Relaxed structures: Cmc21 ZrGeTe4(010) on I-42m Ag2ZnSnS4(001)

2 cells of ZrGeTe4(010) on 3 of Ag2ZnSnS4(001), with [100] along [110]; the film is strained by +4.2% and −3.5% in the plane and +0.1% along its normal. The learned potential PET-MAD placed the film on the substrate, for up to three pairs of terminations. DFT then relaxed up to 6 Å on each side of the interface, with the rest of the substrate held and the rest of the film rigid, and the same atoms of each slab alone.

The interface (24 Ag, 12 Ge, 48 S, 12 Sn, 48 Te, 12 Zn and 12 Zr atoms), relaxed in r2SCAN+rVV10:
168
Lattice="5.4507 5.4507 0 -10.9014 5.4507 0 0 0 61.44" pbc="T T F"
Ag -8.185 5.455 6.823
Ag -2.735 5.455 6.823
Ag 2.716 5.455 6.823
S 1.13 1.625 7.235
S -6.593 3.839 7.23
S -1.142 3.839 7.23
S -4.321 7.076 7.235
S 1.13 7.076 7.235
S -6.593 9.29 7.23
Zn -2.727 2.728 8.621
Zn 2.724 2.728 8.621
Zn -2.727 8.178 8.621
Sn -0.003 0.004 8.68
Sn -5.453 5.455 8.68
Sn -0.003 5.455 8.68
S -1.425 1.396 10.07
S -4.029 4.066 10.069
S 1.421 4.066 10.069
S -6.876 6.847 10.07
S -1.426 6.847 10.07
S -4.029 9.516 10.069
Ag -5.451 2.725 11.711
Ag 0 2.725 11.711
Ag -8.176 5.451 11.711
Ag -2.725 5.451 11.711
Ag 2.725 5.451 11.711
Ag -5.451 8.176 11.711
S 1.328 1.328 13.35
S -6.779 4.122 13.35
S -1.328 4.122 13.35
S 4.122 4.122 13.35
S -4.122 6.779 13.35
S 1.328 6.779 13.35
Zn 0 0 14.749
Sn -2.725 2.725 14.749
Sn 2.725 2.725 14.749
Zn -5.451 5.451 14.749
Zn 0 5.451 14.749
Sn -2.725 8.176 14.749
S -1.328 1.328 16.148
S -4.122 4.122 16.148
S 1.328 4.122 16.148
S -6.779 6.779 16.148
S -1.328 6.779 16.148
S -4.122 9.573 16.148
Ag -5.451 2.725 17.787
Ag 0 2.725 17.787
Ag -8.176 5.451 17.787
Ag -2.725 5.451 17.787
Ag 2.725 5.451 17.787
Ag -5.451 8.176 17.787
S 1.397 1.397 19.426
S -6.848 4.054 19.426
S -1.397 4.054 19.426
S 4.054 4.054 19.426
S -4.054 6.848 19.426
S 1.397 6.848 19.426
Sn 0 0 20.825
Zn -2.725 2.725 20.825
Zn 2.725 2.725 20.825
Sn -5.451 5.451 20.825
Sn 0 5.451 20.825
Zn -2.725 8.176 20.825
S -1.397 1.397 22.224
S -4.054 4.054 22.224
S 1.397 4.054 22.224
S -6.848 6.848 22.224
S -1.397 6.848 22.224
S -4.054 9.504 22.224
Ag -5.451 2.725 23.863
Ag 0 2.725 23.863
Ag -8.176 5.451 23.863
Ag -2.725 5.451 23.863
Ag 2.725 5.451 23.863
Ag -5.451 8.176 23.863
S 1.31 1.334 25.506
S -6.754 4.125 25.493
S -1.328 4.083 25.525
S -4.145 6.794 25.508
S 1.274 6.752 25.498
S -6.739 9.564 25.498
Sn -2.776 2.695 26.894
Zn -5.463 5.453 26.935
Sn -8.14 8.152 26.884
Sn -2.713 8.187 26.888
Zn -5.413 10.871 26.943
Zn -0.024 5.44 26.952
S -1.575 1.068 28.297
S -3.954 4.287 28.298
S 1.599 4.306 28.31
S -1.548 6.615 28.308
S -7.021 6.558 28.364
S -3.847 9.785 28.365
Ag 0.012 2.685 28.868
Ag -5.429 8.166 28.879
Ag -5.513 2.768 29.346
Te -1.356 4.013 31.075
Te 1.501 6.598 31.125
Te -5.766 2.965 32.245
Te -3.086 5.735 32.306
Te -0.734 0.684 32.606
Te 1.975 3.391 32.608
Zr -2.946 2.888 33.245
Zr -0.236 5.6 33.25
Te -6.4 6.325 34.213
Te -3.671 9.054 34.213
Ge 0.914 1.744 34.416
Ge 3.638 4.47 34.392
Ge -4.564 4.483 35.062
Ge -1.84 7.21 35.063
Te -0.928 3.577 35.297
Te 1.8 6.304 35.279
Zr -8.395 5.605 36.28
Zr -5.672 8.333 36.273
Te -6.227 3.419 36.845
Te -3.502 6.144 36.845
Te -0.327 0.261 37.195
Te 2.398 2.987 37.195
Te -6.793 6.738 38.502
Te -4.068 9.464 38.502
Te -2.698 2.654 39.086
Te 0.028 5.379 39.086
Te -4.428 4.341 40.391
Te -1.702 7.067 40.391
Te 0.594 2.062 40.745
Te 3.32 4.787 40.745
Zr -1.578 4.247 41.299
Zr 1.148 6.973 41.299
Te -7.772 4.979 42.363
Te -5.047 7.704 42.363
Ge -0.481 0.405 42.535
Ge 2.244 3.13 42.535
Ge -5.944 3.124 43.193
Ge -3.219 5.849 43.193
Te -2.316 2.254 43.363
Te 0.409 4.98 43.363
Zr -7.03 6.974 44.426
Zr -4.304 9.699 44.426
Te -4.865 4.782 44.983
Te -2.139 7.507 44.983
Te 1.036 1.624 45.333
Te 3.761 4.349 45.333
Te -8.156 5.375 46.64
Te -5.43 8.101 46.64
Te -1.335 4.017 47.224
Te 1.39 6.742 47.224
Te -5.791 2.979 48.529
Te -3.065 5.704 48.529
Te -0.768 0.699 48.883
Te 1.957 3.424 48.883
Zr -2.941 2.885 49.438
Zr -0.215 5.61 49.438
Te -6.387 6.326 50.437
Te -3.661 9.051 50.437
Ge 0.894 1.763 50.655
Ge 3.62 4.489 50.655
Ge -4.554 4.487 51.303
Ge -1.829 7.213 51.303
Te -0.936 3.602 51.495
Te 1.79 6.328 51.495
Zr -8.402 5.615 52.492
Zr -5.677 8.341 52.492
Te -6.202 3.41 53.088
Te -3.476 6.135 53.088
Te -0.325 0.255 53.441
Te 2.4 2.981 53.441
Te -6.752 6.696 54.65
Te -4.027 9.421 54.65

The strained slab of Cmc21 ZrGeTe4(010) alone (12 Ge, 48 Te and 12 Zr atoms), relaxed in r2SCAN+rVV10:
72
Lattice="5.4507 5.4507 0 -10.9014 5.4507 0 0 0 38.4" pbc="T T F"
Te -1.301 3.944 7.383
Te 1.425 6.67 7.383
Te -5.759 2.951 8.588
Te -3.034 5.677 8.587
Te -0.753 0.679 8.967
Te 1.972 3.405 8.967
Zr -2.943 2.862 9.568
Zr -0.218 5.588 9.568
Te -6.391 6.313 10.552
Te -3.666 9.039 10.552
Ge 0.912 1.739 10.754
Ge 3.638 4.464 10.754
Ge -4.555 4.467 11.392
Ge -1.83 7.192 11.392
Te -0.931 3.574 11.619
Te 1.794 6.3 11.619
Zr -8.389 5.592 12.611
Zr -5.664 8.318 12.611
Te -6.218 3.402 13.175
Te -3.492 6.127 13.175
Te -0.317 0.244 13.525
Te 2.408 2.97 13.525
Te -6.783 6.721 14.832
Te -4.058 9.447 14.832
Te -2.688 2.637 15.415
Te 0.037 5.362 15.415
Te -4.418 4.324 16.721
Te -1.693 7.05 16.721
Te 0.604 2.045 17.075
Te 3.33 4.77 17.075
Zr -1.568 4.23 17.629
Zr 1.157 6.956 17.629
Te -7.763 4.962 18.693
Te -5.037 7.687 18.693
Ge -0.472 0.388 18.865
Ge 2.254 3.113 18.865
Ge -5.934 3.107 19.523
Ge -3.209 5.832 19.523
Te -2.307 2.237 19.692
Te 0.419 4.963 19.692
Zr -7.02 6.957 20.755
Zr -4.295 9.682 20.755
Te -4.855 4.764 21.313
Te -2.13 7.49 21.313
Te 1.046 1.607 21.663
Te 3.771 4.332 21.663
Te -8.146 5.358 22.97
Te -5.421 8.084 22.97
Te -1.325 4 23.554
Te 1.4 6.725 23.554
Te -5.781 2.962 24.859
Te -3.055 5.687 24.859
Te -0.758 0.682 25.213
Te 1.967 3.407 25.213
Zr -2.931 2.868 25.767
Zr -0.206 5.593 25.767
Te -6.377 6.309 26.767
Te -3.652 9.034 26.767
Ge 0.904 1.746 26.985
Ge 3.629 4.472 26.985
Ge -4.544 4.47 27.633
Ge -1.819 7.196 27.633
Te -0.926 3.585 27.825
Te 1.799 6.311 27.825
Zr -8.392 5.598 28.822
Zr -5.667 8.323 28.822
Te -6.192 3.393 29.418
Te -3.467 6.118 29.418
Te -0.316 0.238 29.77
Te 2.41 2.964 29.77
Te -6.742 6.679 30.98
Te -4.017 9.404 30.98
